Relaxed crystal structures

Sr2OsC2 (Pnma), relaxed in PBEsol:
{"group": "Pnma", "cell": {"a": 6.638, "b": 5.415, "c": 11.008}, "sites": [["Sr", "4c", 0.8071, 0.25, 0.0437], ["Sr", "4c", 0.4538, 0.25, 0.7924], ["Os", "4c", 0.27, 0.25, 0.1615], ["C", "4c", 0.0296, 0.25, 0.2566], ["C", "4c", 0.2285, 0.25, 0.9972]]}

CsKPdC2 (C2/m), relaxed in r2SCAN:
{"group": "I2/m", "cell": {"a": 9.411, "b": 5.387, "c": 10.505, "beta": 90.23}, "sites": [["K", "4i", 0.3371, 0, 0.1455], ["Cs", "4i", 0.3305, 0, 0.6361], ["Pd", "2a", 0, 0, 0], ["Pd", "2c", 0, 0, 0.5], ["C", "4i", 0.0243, 0, 0.1903], ["C", "4i", 0.0237, 0, 0.3104]]}

Rb2PtC2 (P4122), relaxed in r2SCAN:
{"group": "P4_122", "cell": {"a": 5.216, "c": 19.301}, "sites": [["Rb", "8d", 0.7051, 0.7725, 0.0839], ["Pt", "4a", 0, 0.2723, 0], ["C", "8d", 0.3787, 0.2723, 0.0011]]}

CsKPdC2 (P41212), relaxed in r2SCAN:
{"group": "P4_12_12", "cell": {"a": 7.44, "c": 19.238}, "sites": [["K", "8b", 0.7317, 0.0112, 0.0838], ["Cs", "8b", 0.244, 0.5226, 0.0845], ["Pd", "4a", 0.1109, 0.1109, 0], ["Pd", "4a", 0.6414, 0.6414, 0], ["C", "8b", 0.3091, 0.9275, 0.9938], ["C", "8b", 0.4435, 0.824, 0.992]]}

CsKPdC2 (P41212), relaxed in PBEsol:
{"group": "P4_12_12", "cell": {"a": 7.39, "c": 18.975}, "sites": [["K", "8b", 0.7332, 0.0125, 0.0836], ["Cs", "8b", 0.2469, 0.5215, 0.0841], ["Pd", "4a", 0.1141, 0.1141, 0], ["Pd", "4a", 0.6413, 0.6413, 0], ["C", "8b", 0.3105, 0.9306, 0.9942], ["C", "8b", 0.4453, 0.8241, 0.9924]]}

Cs2K2PdPtC4 (P41212), relaxed in r2SCAN:
{"group": "P4_12_12", "cell": {"a": 7.408, "c": 19.289}, "sites": [["K", "8b", 0.7359, 0.0129, 0.0848], ["Cs", "8b", 0.2407, 0.5267, 0.0845], ["Pd", "4a", 0.1127, 0.1127, 0], ["Pt", "4a", 0.6432, 0.6432, 0], ["C", "8b", 0.3115, 0.928, 0.9947], ["C", "8b", 0.4466, 0.8238, 0.9937]]}

Cs2K4Pd3C6 (C2221), relaxed in r2SCAN:
{"group": "C222_1", "cell": {"a": 7.4, "b": 22.317, "c": 18.83}, "sites": [["Cs", "8c", 0.4896, 0.0799, 0.9608], ["Cs", "8c", 0.756, 0.1752, 0.7904], ["K", "8c", 0.9543, 0.249, 0.9559], ["K", "8c", 0.4858, 0.4105, 0.9581], ["K", "8c", 0.2667, 0.3427, 0.7923], ["K", "8c", 0.2585, 0.0023, 0.7913], ["Pd", "8c", 0.8856, 0.0377, 0.874], ["Pd", "8c", 0.3481, 0.2165, 0.8834], ["Pd", "8c", 0.8672, 0.3764, 0.868], ["C", "8c", 0.0633, 0.1048, 0.8816], ["C", "8c", 0.1659, 0.1499, 0.8829], ["C", "8c", 0.5407, 0.2792, 0.8811], ["C", "8c", 0.6672, 0.3165, 0.873], ["C", "8c", 0.067, 0.437, 0.8658], ["C", "8c", 0.1956, 0.4741, 0.8664]]}

Ba3NiC6 (P63/m), relaxed in r2SCAN:
{"group": "P6_3/m", "cell": {"a": 9.407, "c": 6.003}, "sites": [["Ba", "6h", 0.3585, 0.0406, 0.25], ["Ni", "2c", "1/3", "2/3", 0.25], ["C", "6h", 0.3181, 0.4642, 0.25], ["C", "6h", 0.3082, 0.3245, 0.25]]}

Cs2K4Pd3C6 (C2/m), relaxed in r2SCAN:
{"group": "C2/m", "cell": {"a": 27.736, "b": 5.274, "c": 5.267, "beta": 90.35}, "sites": [["Cs", "4i", 0.2792, 0.5, 0.2664], ["K", "4i", 0.1057, 0, 0.2991], ["K", "4i", 0.0515, 0.5, 0.7255], ["Pd", "2a", 0, 0, 0], ["Pd", "4i", 0.1575, 0.5, 0.0148], ["C", "4i", -0.0004, 0, 0.3801], ["C", "4i", 0.1574, 0.5, 0.394], ["C", "4i", 0.1567, 0.5, 0.6336]]}

Cs2K4Pd3C6 (P31m), relaxed in r2SCAN:
{"group": "P31m", "cell": {"a": 9.226, "c": 5.268}, "sites": [["Cs", "2b", "1/3", "2/3", 0.272], ["K", "1a", 0, 0, 0.2885], ["K", "3c", 0.6676, 0, 0.7164], ["Pd", "3c", 0.3193, 0, 0.0011], ["C", "3c", 0.3164, 0, 0.3834], ["C", "3c", 0.3204, 0, 0.6229]]}
